Relaxed structures from a DFT study of the etch step *Sr + *OH + HCl(g) → *Sr-Cl + H2O(g) (HCl turning OH into H2O, with its Cl going to Sr) on hydroxylated tetragonal SrTiO3(001), SrO-ended, with 3.3 OH that bridge two Sr and 3.3 lattice OH per nm²

They can include metastable forms and reference structures, such as a clean host or a free molecule. Learned potentials proposed many of the starting structures, and made any amorphous part.

A slab (ClH15O63Sr24Ti16), relaxed in r2SCAN+rVV10 with the first 52 atoms held:
119
Lattice="11.0046 0 0 0 11.0046 0 0 0 27.5" pbc="T T F"
H 7.2 3.81 6
H 1.05 4.45 6
H 1.7 9.31 6
H 6.56 9.95 6
O 7.13 3.88 6.95
O 1.12 4.38 6.95
O 1.63 9.38 6.95
O 6.63 9.88 6.95
H 8.07 2.94 7.75
H 0.19 5.32 7.75
H 2.57 8.44 7.75
H 5.69 10.82 7.75
O 5.19 0.32 8.47
O 8.57 2.43 8.47
O 10.69 5.82 8.47
O 3.07 7.94 8.47
Sr 2.66 0.05 8.57
O 10.84 0.17 8.59
O 2.92 2.59 8.59
Sr 0.1 2.71 8.57
Sr 5.46 2.85 8.57
Sr 2.8 5.41 8.57
Sr 8.16 5.55 8.57
O 5.34 5.67 8.59
O 8.42 8.09 8.59
Sr 5.6 8.21 8.57
Sr 10.96 8.35 8.57
Sr 8.3 10.91 8.57
O 6.91 4.1 10.23
O 1.34 4.16 10.23
O 1.41 9.6 10.23
O 6.84 9.67 10.23
Ti 10.99 0.02 10.43
O 6.87 1.38 10.45
Ti 2.77 2.74 10.43
O 9.63 4.13 10.44
Ti 5.49 5.52 10.43
O 1.37 6.88 10.45
Ti 8.27 8.24 10.43
O 4.13 9.63 10.44
Ti 5.49 0.01 10.51
O 1.37 1.38 10.49
Ti 8.27 2.74 10.51
O 4.13 4.13 10.49
Ti 10.99 5.52 10.51
O 6.88 6.88 10.49
Ti 2.77 8.24 10.51
O 9.63 9.63 10.49
O 4.13 1.36 10.72
O 9.61 1.39 10.72
O 4.11 6.89 10.72
O 9.64 6.87 10.72
Sr 2.698 0.039 12.433
Sr 0.052 2.72 12.432
Sr 5.466 2.802 12.432
O 2.598 2.909 12.43
O 8.1 2.907 12.431
O 0.145 5.352 12.429
O 5.66 5.35 12.43
Sr 2.782 5.453 12.435
Sr 8.205 5.541 12.434
Sr 5.552 8.211 12.432
Sr 10.97 8.306 12.431
O 2.608 8.416 12.429
O 8.09 8.419 12.429
O 5.653 10.849 12.439
O 0.155 10.853 12.43
Sr 8.294 10.957 12.431
O 9.615 1.389 14.143
O 4.119 6.897 14.143
O 9.637 6.874 14.14
O 4.141 1.364 14.157
Ti 5.493 0.005 14.338
Ti 10.994 0.018 14.43
O 1.376 1.381 14.368
O 6.878 1.378 14.433
Ti 2.768 2.736 14.436
Ti 8.267 2.743 14.351
O 4.126 4.129 14.367
O 9.627 4.133 14.417
Ti 5.487 5.513 14.431
Ti 10.986 5.518 14.35
O 1.374 6.884 14.404
O 6.874 6.883 14.376
Ti 2.755 8.237 14.35
Ti 8.269 8.241 14.441
O 4.129 9.633 14.442
O 9.627 9.638 14.373
O 6.911 4.099 14.631
O 1.34 4.167 14.628
O 1.408 9.601 14.629
O 6.842 9.668 14.644
Sr 2.65 0.051 16.303
O 10.843 0.175 16.268
O 2.913 2.595 16.272
Sr 0.099 2.714 16.302
Sr 5.458 2.857 16.305
Sr 2.788 5.403 16.305
Sr 8.155 5.556 16.313
O 5.328 5.665 16.268
O 8.413 8.103 16.271
Sr 5.558 8.18 16.269
Sr 10.957 8.36 16.315
Sr 8.324 10.944 16.275
O 5.191 0.322 16.418
O 8.576 2.451 16.384
O 10.69 5.829 16.383
O 3.047 7.927 16.382
H 8.069 2.947 17.11
H 0.18 5.326 17.11
H 2.56 8.441 17.11
H 5.615 10.89 17.186
O 7.137 3.876 17.895
O 1.109 4.388 17.903
O 1.641 9.379 17.896
Cl 6.687 9.796 18.515
H 7.194 3.788 18.848
H 1.727 9.321 18.849
H 1.045 4.454 18.857

A slab (ClH15O63Sr24Ti16), relaxed in r2SCAN+rVV10 with the first 52 atoms held:
119
Lattice="11.0046 0 0 0 11.0046 0 0 0 27.5" pbc="T T F"
H 7.202 3.811 6.001
H 1.052 4.454 6.001
H 1.699 9.312 6
H 6.559 9.95 6.001
O 7.132 3.881 6.954
O 1.125 4.382 6.954
O 1.627 9.383 6.953
O 6.628 9.88 6.954
H 2.567 8.441 7.75
H 5.689 10.823 7.749
H 8.071 2.937 7.75
H 0.185 5.322 7.752
O 5.189 0.32 8.47
O 8.568 2.433 8.471
O 10.689 5.822 8.472
O 3.065 7.939 8.47
Sr 2.659 0.046 8.571
O 10.838 0.168 8.592
O 2.918 2.586 8.591
Sr 0.096 2.71 8.569
Sr 5.461 2.849 8.569
Sr 2.797 5.41 8.571
Sr 8.16 5.549 8.572
O 5.336 5.67 8.591
O 8.421 8.091 8.593
Sr 5.598 8.211 8.57
Sr 10.963 8.352 8.569
Sr 8.299 10.91 8.571
O 6.912 4.096 10.231
O 1.341 4.164 10.23
O 1.41 9.598 10.231
O 6.843 9.667 10.232
Ti 10.989 0.018 10.427
O 6.875 1.38 10.446
Ti 2.769 2.735 10.428
O 9.629 4.127 10.438
Ti 5.487 5.519 10.428
O 1.373 6.882 10.445
Ti 8.273 8.237 10.431
O 4.128 9.629 10.438
Ti 5.491 0.014 10.511
O 1.373 1.379 10.488
Ti 8.268 2.739 10.513
O 4.128 4.127 10.488
Ti 10.993 5.516 10.512
O 6.875 6.882 10.488
Ti 2.765 8.243 10.513
O 9.63 9.63 10.49
O 4.135 1.363 10.721
O 9.615 1.387 10.721
O 4.112 6.889 10.72
O 9.636 6.866 10.723
Sr 2.694 0.049 12.442
Sr 0.054 2.725 12.447
Sr 5.454 2.813 12.445
O 2.619 2.892 12.443
O 8.096 2.891 12.435
O 0.141 5.342 12.427
O 5.636 5.328 12.415
Sr 2.785 5.456 12.44
Sr 8.203 5.535 12.427
Sr 5.556 8.196 12.415
Sr 10.973 8.302 12.444
O 2.621 8.443 12.437
O 8.102 8.431 12.418
O 0.147 10.836 12.437
O 5.64 10.864 12.445
Sr 8.322 10.953 12.434
O 4.148 6.93 14.15
O 9.638 6.877 14.116
O 9.611 1.384 14.157
O 1.399 1.36 14.347
O 4.172 1.365 14.254
O 1.427 6.831 14.333
O 6.872 6.855 14.292
Ti 5.518 10.992 14.289
Ti 0.005 0.007 14.448
Ti 8.281 2.763 14.355
O 4.1 4.143 14.379
O 9.612 4.15 14.416
Ti 5.486 5.517 14.42
Ti 10.984 5.552 14.37
Ti 2.717 8.229 14.372
Ti 8.277 8.228 14.431
O 9.618 9.63 14.447
O 6.868 1.37 14.486
Ti 2.748 2.749 14.456
O 4.128 9.67 14.501
O 6.889 4.081 14.615
O 6.844 9.66 14.575
O 1.313 4.143 14.656
O 1.385 9.563 14.667
Sr 8.316 0.018 16.245
O 8.22 8.029 16.246
Sr 5.545 8.184 16.155
Sr 2.704 0.046 16.287
O 10.898 0.216 16.259
O 2.906 2.59 16.296
Sr 5.449 2.815 16.273
Sr 2.79 5.401 16.321
Sr 8.124 5.527 16.318
O 5.353 5.679 16.256
O 8.589 2.511 16.386
Sr 0.11 2.704 16.351
O 10.686 5.934 16.368
O 3.048 7.902 16.388
O 5.36 0.149 16.673
Sr 10.77 8.575 16.655
H 8.049 2.957 17.123
H 0.159 5.409 17.085
H 2.59 8.421 17.122
H 5.623 10.996 17.586
O 7.068 3.828 17.898
O 1.078 4.434 17.891
O 1.765 9.455 17.92
Cl 8.956 9.842 18.749
H 1.003 4.493 18.845
H 7.138 3.778 18.853
H 1.646 9.493 18.87
